Relaxed point defects in Hg2MoSeO6 (Pbcm)

Each is one defect in a periodic cell, named by the atoms that it adds and removes. Nearby atoms may have rearranged, and its site needn't be the most stable one. Unless it was free, the lattice is the bulk crystal's, which may come from another functional.

One interstitial H atom (HHg16Mo8O48Se8, charge +1), loosely relaxed in r2SCAN:
81
Lattice="-6.5494 0 7.1835 6.5494 0 7.1835 0 13.422 0" pbc="T T T"
O -0.491 4.533 0.575
H -0.47 4.653 1.623
Hg 0.319 0.197 1.816
Hg -0.153 7.26 1.82
O -0.458 4.548 3.025
O 0.452 11.329 3.225
Mo -1.515 3.26 3.591
Mo 1.561 10.074 3.606
O 0.494 8.768 3.95
O -0.384 2.042 3.989
O -3.368 8.651 4.043
O -3.167 1.952 4.063
O 3.353 2.019 4.073
O 3.274 8.701 4.079
O -1.862 3.961 5.349
Se -2.257 8.732 5.342
O -4.685 0.343 5.409
O 1.855 0.338 5.375
Se -4.266 2.019 5.387
Se 2.26 2.007 5.375
O 4.668 3.932 5.442
Hg -3.782 5.786 5.367
Hg 2.761 5.811 5.399
Hg 0.28 6.432 5.372
O -1.817 7.049 5.352
O 4.739 7.038 5.445
Se 4.298 8.722 5.445
O -4.579 10.688 5.389
O 1.992 10.687 5.396
Hg -2.722 12.427 5.374
Hg 3.832 12.414 5.411
Hg -0.265 13.105 5.401
O -3.202 2.035 6.721
O 3.342 1.955 6.741
O 3.187 8.644 6.745
O -3.28 8.716 6.709
O 6.106 2.007 6.758
O -0.399 2.059 6.809
O -6.064 8.766 6.836
O 0.405 8.804 6.767
Mo 4.95 3.194 7.13
Mo -1.453 3.362 7.165
Mo 1.504 10.049 7.193
Mo -4.999 10.072 7.185
O -0.349 4.613 7.542
O 3.301 4.64 7.644
O -3.11 4.775 7.649
O -6.103 11.327 7.573
O 0.448 11.354 7.553
O -3.322 11.449 7.65
O 3.248 11.375 7.657
Hg -3.779 0.929 8.939
Hg 0.293 0.248 8.976
Hg 2.772 0.807 9.045
O 4.614 2.641 8.978
O -1.909 2.731 8.969
Se -4.197 4.743 8.969
Se 2.259 4.65 8.994
O -4.633 6.422 8.975
O 1.888 6.353 8.987
Hg -0.205 7.031 8.985
Hg 3.853 7.555 8.989
Hg -2.667 7.713 8.977
O -4.539 9.447 8.984
O 1.888 9.426 8.985
Se 4.309 11.325 8.994
Se -2.246 11.394 8.979
O 4.757 13.005 8.997
O -1.808 13.074 8.97
O -3.148 4.746 10.321
O 3.345 4.668 10.313
O -3.315 11.447 10.312
O 3.221 11.391 10.312
O -0.396 4.621 10.444
O 0.421 11.339 10.416
Mo -1.476 3.33 10.733
Mo 1.492 10.047 10.781
O -0.403 2.056 11.139
O 0.402 8.789 11.196
Hg 0.295 6.425 12.6
Hg -0.243 13.102 12.551

One interstitial H atom (HHg16Mo8O48Se8, charge +3), loosely relaxed in r2SCAN:
81
Lattice="-6.5494 0 7.1835 6.5494 0 7.1835 0 13.422 0" pbc="T T T"
O 0.365 11.212 0.449
Hg 0.254 0.154 1.737
O 1.591 6.349 1.794
H 1.564 8.332 1.806
Hg -0.522 6.131 2.129
O -2.509 5.499 2.807
O 0.485 11.293 3.244
O -0.074 4.087 3.256
Mo -1.447 3.1 3.636
Mo 1.598 10.092 3.716
O 0.56 8.726 3.831
O -3.228 8.795 3.89
O -0.689 1.635 3.999
O 3.222 2.073 4.027
O -3.467 2.422 3.971
O 3.288 8.62 4.319
O -1.736 7.113 5.221
O -4.713 0.489 5.255
O -1.82 3.967 5.321
Hg 2.824 5.836 5.26
Se -2.126 8.799 5.261
Hg -2.785 12.668 5.335
O 1.823 0.317 5.39
Se 2.177 2.023 5.371
Se -4.451 2.209 5.373
O 4.656 3.921 5.362
Hg -3.677 5.863 5.391
Hg 0.352 6.426 5.393
O -4.719 10.768 5.362
O 1.924 10.687 5.465
Hg -0.265 13.013 5.509
O 4.837 7.014 5.632
Se 4.423 8.694 5.567
Hg 3.826 12.589 5.57
O -3.224 8.775 6.536
O 3.276 2.022 6.696
O -3.335 2.2 6.66
O 6.05 1.945 6.834
O -0.513 2.009 6.835
O 0.449 8.752 6.757
O -5.955 8.689 6.906
O 3.345 8.71 6.961
Mo 5.014 3.269 7.117
Mo -5.006 10.102 7.096
Mo -1.51 3.357 7.154
Mo 1.381 10.109 7.227
O 3.389 4.775 7.501
O 0.196 11.304 7.529
O 6.15 4.504 7.553
O -0.359 4.562 7.573
O -3.091 4.993 7.647
O -3.439 11.334 7.712
O 3.036 11.501 7.667
O 1.926 6.455 8.832
O -2.078 2.769 8.938
Se -4.2 4.738 8.921
Hg 0.184 0.283 8.999
Hg -3.878 0.987 8.957
Hg 2.618 1.089 8.967
O 4.479 2.807 9.007
Se 2.672 4.93 9.009
Hg -0.24 6.726 8.951
Hg -2.517 7.87 9.003
Hg 3.694 8.073 9.027
O -4.47 9.167 8.989
O 1.767 9.542 9.009
Se -2.264 11.327 8.967
Se 4.088 11.473 9.029
O -1.923 13.008 9.004
O 4.628 13.099 8.987
O -3.153 4.882 10.27
O -3.303 11.212 10.33
O 2.963 11.585 10.319
O -0.396 4.565 10.363
O 0.125 11.307 10.433
Mo -1.537 3.333 10.722
Mo 1.337 10.154 10.78
O -0.513 2.003 11.063
O 0.438 8.776 11.243
Hg -0.247 13.173 12.519
Hg 0.368 6.354 12.574

One interstitial H atom (HHg16Mo8O48Se8, charge -1), loosely relaxed in r2SCAN:
81
Lattice="-6.5494 0 7.1835 6.5494 0 7.1835 0 13.422 0" pbc="T T T"
Hg 0.278 0.198 1.768
Hg -0.265 6.901 1.865
O -0.268 4.514 3.129
O 0.41 11.286 3.204
Mo -1.378 3.294 3.577
Mo 1.547 10.06 3.605
O -0.332 1.958 3.897
O 0.526 8.733 3.929
O -3.5 8.822 3.904
O 3.184 2.136 4.033
O -3.106 1.908 4.125
O 3.25 8.771 4.17
Hg 2.438 5.843 4.705
O -1.951 7.126 5.03
Se -2.32 8.774 5.179
Se -4.308 2.04 5.326
Hg -3.861 5.979 5.292
Hg -2.772 12.435 5.331
Hg -0.295 13.069 5.273
O -4.726 0.358 5.421
O 1.817 0.35 5.355
Se 2.177 2.046 5.416
O -1.664 3.846 5.403
O 4.655 3.924 5.364
O -4.682 10.721 5.391
O 1.937 10.751 5.388
Hg 3.782 12.478 5.405
O 4.62 7.057 5.552
Se 4.195 8.719 5.596
Hg 0.426 6.405 6.148
O -3.284 8.757 6.607
O 3.304 2.009 6.697
O 0.191 9.075 6.692
O -0.596 1.711 6.824
O 6.086 2.062 6.832
O -3.383 2.16 6.751
O 2.987 8.639 6.829
O -6.06 8.727 6.847
Mo -1.445 3.168 7.163
Mo 5.014 3.364 7.166
Mo -5.015 10.043 7.179
Mo 1.382 10.186 7.186
H -0.787 6.62 7.26
O 6.119 4.622 7.547
O -2.943 4.865 7.521
O 0.424 11.575 7.543
O -6.142 11.265 7.612
O 3.223 11.368 7.625
O -3.361 11.487 7.63
O -0.171 4.162 7.708
O 3.356 4.717 7.754
Se -4.087 4.725 8.769
O -4.664 6.345 8.823
Hg 3.792 7.558 8.934
Hg 0.313 0.285 9.005
Hg -3.838 0.982 8.974
Hg 2.766 1.025 9.029
O -2.064 2.674 8.983
O 4.602 2.69 8.993
O -4.488 9.437 8.978
O 1.666 9.536 8.969
Se -2.282 11.441 8.961
Se 4.205 11.379 9.021
O 4.709 13.032 8.964
O -1.829 13.105 8.973
Se 2.355 4.599 9.116
Hg -2.69 7.862 9.051
O 1.839 6.261 9.2
Hg -0.335 6.842 9.279
O -3.046 4.829 10.163
O -3.35 11.48 10.3
O 3.041 11.538 10.261
O -0.357 4.487 10.389
O 3.462 4.661 10.442
O 0.296 11.448 10.453
Mo -1.53 3.285 10.775
Mo 1.349 10.12 10.779
O -0.53 1.936 11.131
O 0.246 8.885 11.224
Hg 0.161 6.415 12.636
Hg -0.285 13.135 12.638

One interstitial H atom (HHg16Mo8O48Se8, atomic moments summing to 0.9 μB), loosely relaxed in r2SCAN:
81
Lattice="-6.5494 0 7.1835 6.5494 0 7.1835 0 13.422 0" pbc="T T T"
H -0.426 4.673 1.482
Hg 0.312 0.194 1.813
Hg -0.167 7.204 1.819
O -0.424 4.56 3.07
O 0.434 11.306 3.222
Mo -1.485 3.284 3.595
Mo 1.555 10.066 3.606
O -0.369 2.038 3.976
O 3.366 2.002 4.022
O -3.347 8.669 4.034
O 0.5 8.755 3.96
O -3.171 1.954 4.124
O 3.274 8.698 4.083
O 1.84 0.34 5.317
Se 2.259 2.014 5.315
O -1.806 7.042 5.337
Se -2.244 8.724 5.34
Se -4.266 2.031 5.436
O -1.86 3.946 5.369
O 4.693 4.008 5.363
Hg 2.778 5.747 5.402
Hg -3.776 5.77 5.364
Hg 0.301 6.399 5.367
Se 4.308 8.716 5.443
O -4.595 10.678 5.39
O 1.979 10.684 5.393
Hg -2.756 12.446 5.361
Hg 3.819 12.436 5.417
Hg -0.278 13.148 5.384
O -4.709 0.355 5.454
O 4.728 7.034 5.455
O 3.309 1.95 6.689
O -3.281 8.704 6.698
O -3.206 2.036 6.775
O -0.392 2.036 6.806
O 6.138 1.974 6.828
O -6.059 8.748 6.836
O 3.202 8.67 6.751
O 0.424 8.78 6.765
Mo 4.944 3.139 7.144
Mo -1.434 3.345 7.196
Mo 1.497 10.046 7.191
Mo -5.006 10.061 7.184
O -0.32 4.603 7.533
O 0.414 11.332 7.544
O -3.091 4.798 7.639
O -6.118 11.307 7.575
O -3.334 11.438 7.646
O 3.308 4.631 7.651
O 6.084 4.626 7.668
O 3.207 11.402 7.65
Hg 0.329 0.212 8.985
Hg -3.771 0.954 8.985
O 4.523 2.604 9.047
O -1.892 2.764 8.976
Se 2.276 4.641 9.004
Se -4.178 4.741 8.955
O 1.883 6.342 8.982
O -4.645 6.412 8.965
Hg -0.216 6.979 9.011
Hg 3.839 7.544 8.987
Hg -2.682 7.713 8.976
O -4.542 9.437 8.985
O 1.887 9.432 8.983
Se 4.268 11.35 8.994
Se -2.256 11.383 8.976
O 4.741 13.009 8.994
O -1.797 13.052 8.971
Hg 2.76 0.987 9.056
O 3.368 4.699 10.321
O -3.127 4.775 10.305
O -3.327 11.441 10.311
O 3.176 11.418 10.312
O -0.327 4.648 10.365
O 0.385 11.31 10.422
Mo -1.43 3.399 10.786
Mo 1.482 10.037 10.782
O -0.379 2.09 11.152
O 0.423 8.758 11.194
Hg -0.274 13.152 12.562
Hg 0.25 6.299 12.698

One interstitial H atom (HHg16Mo8O48Se8, charge +2, atomic moments summing to 0.8 μB), relaxed in r2SCAN:
81
Lattice="-6.5494 0 7.1835 6.5494 0 7.1835 0 13.422 0" pbc="T T T"
Hg 0.269 0.237 1.776
H 1.409 8.459 1.799
Hg -0.527 6.49 1.867
O -0.284 4.521 3.192
O 0.464 11.358 3.245
Mo -1.46 3.305 3.601
Mo 1.555 10.128 3.712
O 0.489 8.792 3.871
O -0.455 1.98 3.977
O -3.291 2.192 3.989
O -3.279 8.787 3.968
O 3.287 2.022 4.051
O 3.212 8.63 4.206
O -4.717 0.435 5.268
Hg 2.784 5.761 5.34
O -1.788 7.101 5.282
Se -2.201 8.783 5.329
O -4.694 10.752 5.344
Hg -2.764 12.632 5.28
O 1.836 0.351 5.425
Se 2.248 2.041 5.4
Se -4.337 2.133 5.359
O -1.853 3.987 5.367
O 4.618 3.959 5.384
Hg -3.738 5.809 5.365
Hg 0.315 6.439 5.366
Hg -0.261 13.142 5.45
Se 4.343 8.717 5.47
O 1.935 10.711 5.453
O 4.771 7.042 5.553
Hg 3.827 12.563 5.55
O -3.295 8.747 6.624
O 3.353 1.99 6.72
O -3.257 2.071 6.67
O -0.47 2.019 6.815
O 6.137 2.063 6.793
O 0.452 8.754 6.773
O -6.034 8.762 6.895
O 3.299 8.759 6.859
Mo -5.035 10.142 7.083
Mo 5.039 3.321 7.156
Mo -1.478 3.357 7.177
Mo 1.45 10.07 7.221
O -0.33 4.565 7.579
O 6.12 4.622 7.568
O 3.345 4.733 7.602
O -3.111 4.815 7.633
O -6.174 11.314 7.582
O 0.308 11.294 7.568
O -3.43 11.35 7.692
O 3.106 11.504 7.674
Se -4.215 4.696 8.94
O 1.861 6.376 8.943
Hg 0.224 0.262 8.979
Hg -3.821 0.968 8.954
Hg 2.679 1.022 8.974
O -1.991 2.73 8.965
O 4.594 2.749 8.976
Se 2.4 4.737 9.015
O -4.77 6.346 8.951
Hg -0.254 6.874 8.975
Hg -2.69 7.622 8.976
Hg 3.717 7.845 9.013
O -4.586 9.259 8.985
O 1.898 9.452 8.992
Se -2.272 11.312 8.959
Se 4.175 11.448 9.015
O -1.889 12.988 8.99
O 4.676 13.097 9.01
O 3.586 4.965 10.23
O -3.161 4.782 10.289
O -3.324 11.248 10.313
O 3.061 11.531 10.314
O -0.395 4.595 10.397
O 0.258 11.282 10.367
Mo -1.511 3.343 10.752
Mo 1.417 10.088 10.758
O -0.46 2.04 11.128
O 0.439 8.754 11.191
Hg -0.262 13.2 12.501
Hg 0.322 6.389 12.601

One interstitial H atom (HHg16Mo8O48Se8, charge +3), loosely relaxed in HSE06:
81
Lattice="-6.5494 0 7.1835 6.5494 0 7.1835 0 13.422 0" pbc="T T T"
O 0.393 11.182 0.432
Hg 0.24 0.151 1.741
O 1.613 6.314 1.799
H 1.582 8.346 1.804
Hg -0.478 6.078 2.109
O -2.491 5.575 2.742
O -0.104 4.059 3.269
O 0.514 11.257 3.251
Mo -1.47 3.097 3.637
Mo 1.62 10.082 3.728
O 0.602 8.727 3.839
O -3.192 8.822 3.889
O -0.729 1.642 3.99
O 3.212 2.065 4.038
O -3.484 2.42 3.984
O 3.31 8.635 4.325
O -1.74 7.126 5.225
O -4.716 0.5 5.267
O -1.842 3.952 5.315
Hg 2.819 5.825 5.252
Se -2.116 8.801 5.256
Hg -2.794 12.671 5.325
O 1.827 0.322 5.391
Se 2.171 2.014 5.369
Se -4.458 2.206 5.375
O 4.636 3.903 5.357
Hg -3.673 5.881 5.424
Hg 0.347 6.429 5.41
O -4.701 10.756 5.363
O 1.941 10.676 5.467
Hg -0.259 13.01 5.491
O 4.828 7.021 5.622
Se 4.429 8.69 5.575
Hg 3.822 12.58 5.561
O -3.198 8.788 6.532
O 3.242 2.039 6.699
O -3.361 2.209 6.66
O -0.557 2.014 6.832
O 5.991 1.963 6.847
O 0.482 8.773 6.775
O -5.909 8.692 6.908
O 3.375 8.726 6.964
Mo 4.978 3.282 7.112
Mo -1.533 3.351 7.149
Mo -4.981 10.097 7.089
Mo 1.4 10.12 7.228
O 6.12 4.488 7.532
O 3.367 4.78 7.496
O 0.223 11.293 7.522
O -0.387 4.531 7.559
O -3.092 4.984 7.654
O -3.436 11.335 7.723
O 3.047 11.509 7.675
O 1.923 6.445 8.832
O -2.097 2.778 8.937
Se -4.179 4.728 8.928
Hg 0.176 0.266 8.993
Hg -3.882 0.997 8.966
Hg 2.602 1.113 8.959
O 4.451 2.832 9.016
Se 2.695 4.944 9.011
Hg -0.235 6.73 8.958
Hg -2.498 7.873 9.005
Hg 3.642 8.07 9.03
O -4.453 9.172 8.991
O 1.781 9.566 9.009
Se -2.272 11.33 8.967
Se 4.085 11.478 9.03
O -1.933 12.998 9.002
O 4.617 13.094 8.996
O -3.152 4.872 10.274
O -3.294 11.212 10.325
O 2.976 11.583 10.317
O -0.416 4.529 10.36
O 0.152 11.294 10.444
Mo -1.551 3.322 10.718
Mo 1.357 10.165 10.783
O -0.547 2.004 11.062
O 0.475 8.794 11.229
Hg -0.249 13.18 12.533
Hg 0.361 6.36 12.577

One interstitial H atom (HHg16Mo8O48Se8, charge +2, atomic moments summing to 0.8 μB), relaxed in HSE06:
81
Lattice="-6.5494 0 7.1835 6.5494 0 7.1835 0 13.422 0" pbc="T T T"
Hg 0.261 0.24 1.776
H 1.441 8.464 1.8
Hg -0.512 6.463 1.852
O -0.344 4.526 3.193
O 0.516 11.332 3.255
Mo -1.503 3.32 3.6
Mo 1.595 10.121 3.718
O -3.244 8.782 3.946
O 0.54 8.8 3.863
O -0.498 2.02 3.965
O -3.313 2.199 3.998
O 3.27 2.022 4.059
O 3.244 8.637 4.223
O -4.717 0.447 5.273
Hg 2.789 5.756 5.349
O -1.78 7.098 5.261
Se -2.19 8.765 5.307
O -4.656 10.728 5.342
Hg -2.765 12.632 5.271
O 1.836 0.359 5.428
Se 2.242 2.034 5.4
Se -4.344 2.129 5.36
O 4.586 3.947 5.386
O -1.89 3.977 5.368
Hg -3.73 5.803 5.377
Hg 0.317 6.44 5.371
Hg -0.261 13.156 5.439
Se 4.354 8.703 5.487
O 1.965 10.694 5.455
Hg 3.825 12.563 5.544
O 4.774 7.04 5.554
O -3.271 8.732 6.596
O 3.325 2.004 6.721
O -3.28 2.076 6.669
O -0.51 2.04 6.821
O 6.095 2.098 6.809
O 0.488 8.778 6.786
O 3.324 8.747 6.869
O -5.988 8.766 6.909
Mo -4.994 10.128 7.077
Mo 5.003 3.335 7.157
Mo -1.515 3.355 7.177
Mo 1.477 10.077 7.224
O -0.383 4.549 7.573
O 6.076 4.622 7.56
O 3.329 4.746 7.614
O -3.139 4.814 7.645
O -6.123 11.283 7.566
O 0.347 11.283 7.564
O -3.397 11.331 7.697
O 3.132 11.5 7.675
Se -4.225 4.701 8.946
O 1.848 6.368 8.942
Hg 0.218 0.26 8.981
Hg -3.822 0.976 8.962
Hg 2.677 1.033 8.972
O -2.021 2.744 8.967
O 4.554 2.773 8.977
Se 2.382 4.735 9.011
O -4.779 6.338 8.957
Hg -0.256 6.873 8.972
Hg -2.684 7.631 8.98
Hg 3.683 7.821 9.007
O -4.549 9.256 8.985
O 1.921 9.474 8.99
Se -2.258 11.317 8.961
Se 4.186 11.458 9.01
O -1.89 12.982 8.99
O 4.674 13.096 9.008
O 3.542 4.963 10.227
O -3.19 4.778 10.29
O -3.293 11.239 10.309
O 3.088 11.525 10.307
O -0.44 4.577 10.401
O 0.3 11.268 10.378
Mo -1.544 3.343 10.753
Mo 1.449 10.091 10.755
O -0.501 2.06 11.123
O 0.48 8.774 11.182
Hg -0.26 13.211 12.514
Hg 0.322 6.395 12.593

One interstitial H atom (HHg16Mo8O48Se8, charge +1), loosely relaxed in HSE06:
81
Lattice="-6.5494 0 7.1835 6.5494 0 7.1835 0 13.422 0" pbc="T T T"
O -0.517 4.524 0.574
H -0.481 4.627 1.596
Hg 0.32 0.194 1.817
Hg -0.151 7.249 1.821
O -0.504 4.539 3.028
O 0.499 11.305 3.231
Mo -1.553 3.276 3.585
Mo 1.599 10.071 3.606
O 0.543 8.783 3.948
O -0.435 2.073 3.973
O -3.328 8.666 4.042
O -3.2 1.962 4.063
O 3.325 2.026 4.081
O 3.306 8.7 4.084
O -1.899 3.952 5.346
O -1.815 7.047 5.342
Se -2.244 8.719 5.344
O -4.689 0.342 5.397
O 1.853 0.343 5.383
Se -4.277 2.004 5.382
Se 2.25 1.999 5.381
Hg -3.778 5.788 5.379
Hg 2.764 5.828 5.392
Hg 0.273 6.426 5.367
O 4.742 7.036 5.446
Se 4.316 8.71 5.443
O -4.542 10.671 5.392
O 2.031 10.673 5.393
Hg -2.73 12.415 5.378
Hg 3.829 12.404 5.408
Hg -0.26 13.103 5.401
O 4.645 3.917 5.453
O -3.229 2.033 6.712
O 3.313 1.968 6.738
O -3.256 8.707 6.701
O 3.225 8.657 6.741
O 6.057 2.026 6.774
O -0.45 2.075 6.815
O -6.019 8.778 6.844
O 0.456 8.825 6.78
Mo 4.916 3.202 7.127
Mo -1.497 3.358 7.16
Mo -4.965 10.067 7.186
Mo 1.545 10.053 7.194
O -0.403 4.588 7.539
O 0.495 11.339 7.537
O 3.281 4.658 7.645
O -6.06 11.303 7.564
O -3.144 4.763 7.66
O -3.292 11.44 7.654
O 3.274 11.386 7.665
Hg -3.77 0.926 8.933
Hg 0.299 0.241 8.974
Hg 2.783 0.822 9.049
O -1.947 2.737 8.968
O 4.566 2.668 8.973
Se -4.213 4.746 8.977
Se 2.251 4.675 8.988
O -4.638 6.411 8.984
O 1.881 6.362 8.986
Hg -0.211 7.035 8.986
Hg 3.841 7.567 8.987
Hg -2.68 7.718 8.976
O 1.93 9.45 8.985
O -4.505 9.457 8.984
Se 4.317 11.345 9
Se -2.232 11.402 8.978
O 4.765 13.009 9.007
O -1.799 13.068 8.97
O -3.18 4.734 10.325
O 3.311 4.675 10.31
O -3.281 11.436 10.309
O 3.246 11.399 10.313
O 0.466 11.318 10.424
O -0.445 4.589 10.45
Mo -1.517 3.316 10.724
Mo 1.531 10.048 10.781
O -0.455 2.064 11.133
O 0.454 8.806 11.187
Hg 0.289 6.414 12.614
Hg -0.241 13.091 12.554

One interstitial H atom (HHg16Mo8O48Se8, atomic moments summing to 0.9 μB), loosely relaxed in HSE06:
81
Lattice="-6.5494 0 7.1835 6.5494 0 7.1835 0 13.422 0" pbc="T T T"
H -0.453 4.659 1.439
Hg 0.328 0.189 1.813
Hg -0.163 7.205 1.815
O -0.456 4.54 3.098
O 0.483 11.274 3.225
Mo -1.516 3.288 3.596
Mo 1.597 10.056 3.605
O 3.332 1.995 4.027
O -0.418 2.056 3.983
O -3.307 8.682 4.037
O 0.558 8.758 3.951
O -3.205 1.959 4.126
O 3.315 8.702 4.089
O 1.826 0.34 5.321
Se 2.24 2 5.313
O -1.803 7.044 5.334
Se -2.225 8.715 5.342
O -4.716 0.355 5.449
Se -4.282 2.018 5.434
O -1.904 3.932 5.373
O 4.635 3.993 5.355
Hg 2.784 5.741 5.399
Hg -3.777 5.771 5.366
Hg 0.3 6.398 5.377
Se 4.329 8.701 5.446
O -4.554 10.666 5.392
O 2.017 10.67 5.39
Hg -2.758 12.437 5.374
Hg 3.805 12.427 5.409
Hg -0.29 13.142 5.379
O 4.734 7.03 5.462
O 3.27 1.962 6.684
O -3.245 8.708 6.694
O 3.24 8.679 6.749
O -3.237 2.029 6.767
O 6.062 1.994 6.835
O -0.443 2.051 6.821
O -6.004 8.756 6.843
O 0.471 8.805 6.777
Mo 4.889 3.151 7.137
Mo -1.479 3.342 7.193
Mo -4.966 10.055 7.184
Mo 1.539 10.051 7.192
O -0.375 4.578 7.536
O 0.467 11.32 7.536
O 6.043 4.617 7.642
O -3.127 4.792 7.642
O -6.074 11.278 7.564
O 3.275 4.63 7.662
O -3.303 11.438 7.654
O 3.238 11.413 7.657
Hg 0.326 0.215 8.982
Hg -3.77 0.961 8.982
O 4.502 2.627 9.049
O -1.945 2.771 8.975
Se 2.262 4.663 9.014
Se -4.198 4.753 8.953
O 1.88 6.349 8.985
O -4.646 6.414 8.965
Hg -0.219 6.988 9.01
Hg 3.835 7.564 8.985
Hg -2.679 7.718 8.974
O -4.497 9.448 8.984
O 1.935 9.454 8.981
Se -2.24 11.394 8.978
Se 4.286 11.363 8.992
O 4.762 13.006 8.998
O -1.79 13.05 8.974
Hg 2.777 0.978 9.073
O 3.342 4.707 10.321
O -3.166 4.768 10.297
O -3.294 11.437 10.309
O 3.214 11.422 10.309
O -0.384 4.627 10.37
O 0.438 11.296 10.426
Mo -1.477 3.396 10.778
Mo 1.526 10.043 10.781
O -0.432 2.111 11.143
O 0.476 8.783 11.183
Hg -0.272 13.143 12.566
Hg 0.256 6.287 12.703

One interstitial H atom (HHg16Mo8O48Se8, charge -1), loosely relaxed in HSE06:
81
Lattice="-6.5494 0 7.1835 6.5494 0 7.1835 0 13.422 0" pbc="T T T"
Hg 0.289 0.192 1.766
Hg -0.271 6.898 1.879
O -0.315 4.497 3.148
O 0.456 11.263 3.203
Mo -1.418 3.295 3.584
Mo 1.582 10.057 3.604
O -0.382 1.979 3.902
O 0.568 8.749 3.921
O -3.474 8.836 3.9
O 3.158 2.13 4.049
O -3.148 1.925 4.127
O 3.279 8.77 4.175
Hg 2.499 5.821 4.738
O -1.958 7.13 5.024
Se -2.318 8.764 5.172
Se -4.333 2.033 5.328
Hg -3.845 5.975 5.296
Hg -2.794 12.434 5.333
Hg -0.303 13.075 5.293
O 1.808 0.348 5.366
O -4.748 0.366 5.418
Se 2.171 2.027 5.424
O -1.704 3.842 5.405
O 4.623 3.911 5.365
O -4.647 10.715 5.389
O 1.97 10.731 5.386
Hg 3.78 12.469 5.409
O 4.654 7.082 5.55
Se 4.207 8.723 5.593
Hg 0.447 6.394 6.136
O -3.262 8.768 6.594
O 3.281 2.005 6.701
O -3.424 2.171 6.744
O 0.236 9.087 6.703
O -0.665 1.728 6.831
O 6.046 2.084 6.842
O 3.02 8.642 6.825
O -6.012 8.746 6.859
Mo -1.491 3.176 7.165
Mo 4.984 3.366 7.169
H -0.789 6.625 7.221
Mo -4.979 10.047 7.177
Mo 1.417 10.18 7.186
O 6.081 4.604 7.538
O -2.975 4.855 7.536
O 0.468 11.553 7.529
O -6.101 11.246 7.601
O 3.249 11.367 7.627
O -3.339 11.486 7.643
O -0.216 4.141 7.695
O 3.337 4.717 7.76
Se -4.106 4.725 8.781
O -4.681 6.33 8.837
Hg 3.784 7.555 8.931
Hg 0.317 0.283 8.995
Hg -3.831 0.996 8.975
Hg 2.774 1.024 9.026
O -2.096 2.681 8.986
O 4.57 2.709 8.996
Hg -2.695 7.871 9.048
O -4.453 9.446 8.978
O 1.697 9.544 8.966
Se 4.223 11.39 9.01
Se -2.274 11.454 8.967
O 4.723 13.029 8.958
O -1.821 13.102 8.979
Se 2.349 4.612 9.116
O 1.827 6.253 9.192
Hg -0.34 6.837 9.227
O -3.08 4.808 10.164
O -3.318 11.472 10.305
O 3.084 11.527 10.253
O -0.402 4.461 10.393
O 3.431 4.665 10.441
O 0.351 11.443 10.448
Mo -1.563 3.28 10.777
Mo 1.387 10.126 10.774
O -0.574 1.948 11.126
O 0.285 8.922 11.217
Hg 0.179 6.426 12.643
Hg -0.307 13.137 12.625

One interstitial F atom (FHg16Mo8O48Se8, charge -1), loosely relaxed in r2SCAN:
81
Lattice="-6.5494 0 7.1835 6.5494 0 7.1835 0 13.422 0" pbc="T T T"
Hg 0.262 0.186 1.8
Hg -0.097 7.152 1.787
O -0.524 4.676 3.231
O 0.379 11.325 3.262
Mo -1.564 3.369 3.601
Mo 1.49 10.062 3.598
O -0.463 2.113 3.982
O -3.353 8.697 4.018
O 0.42 8.775 3.983
O 3.487 1.838 4.076
O -3.254 1.984 4.076
O 3.184 8.685 4.068
Se 2.31 2.019 5.296
Hg 2.713 5.72 5.298
O -4.744 0.36 5.438
O 1.799 0.361 5.353
O -2.03 3.978 5.4
O 4.516 3.988 5.385
Hg 0.256 6.421 5.378
O -1.857 7.052 5.374
O 4.69 7.053 5.396
Se -2.295 8.729 5.362
Se 4.245 8.728 5.405
O -4.584 10.705 5.372
O 1.956 10.702 5.388
Hg -2.761 12.45 5.37
Hg 3.783 12.456 5.387
Hg -0.326 13.232 5.361
Se -4.225 2.015 5.491
Hg -3.835 5.722 5.487
O -3.06 1.834 6.721
O 3.271 2.007 6.717
O -3.359 8.688 6.697
O 3.185 8.69 6.747
O 6.066 2.105 6.791
O -0.336 2.191 6.771
O -6.127 8.786 6.777
O 0.407 8.795 6.768
Mo -1.506 3.374 7.203
Mo 4.982 3.372 7.178
Mo -5.05 10.064 7.171
Mo 1.475 10.077 7.175
O -0.521 4.739 7.54
O -6.149 11.339 7.497
O 0.372 11.347 7.535
O 6.036 4.666 7.552
O -3.299 11.366 7.643
O 3.157 11.434 7.632
O -3.337 4.607 7.666
O 3.265 4.725 7.655
Hg 0.324 0.219 8.984
Hg -3.764 0.634 8.99
Hg 2.733 1.061 8.987
O -1.812 2.738 8.984
O 4.53 2.733 8.984
F -4.765 2.754 8.984
Se -4.455 4.709 8.978
Se 2.206 4.736 8.986
O 1.89 6.45 8.987
O -4.579 6.588 8.961
Hg -0.167 7.174 8.983
Hg -2.66 7.525 8.976
Hg 3.923 7.546 8.977
O -4.677 9.498 8.974
O 1.867 9.475 8.973
Se -2.24 11.289 8.982
Se 4.221 11.404 8.971
O -1.767 12.961 8.98
O 4.651 13.068 8.965
O -3.337 4.618 10.291
O 3.254 4.714 10.325
O -3.319 11.377 10.306
O 3.144 11.449 10.3
O -0.524 4.745 10.427
O 0.365 11.339 10.414
Mo -1.509 3.378 10.761
Mo 1.479 10.08 10.777
O -0.336 2.2 11.197
O 0.416 8.79 11.178
Hg 0.255 6.425 12.572
Hg -0.319 13.236 12.6
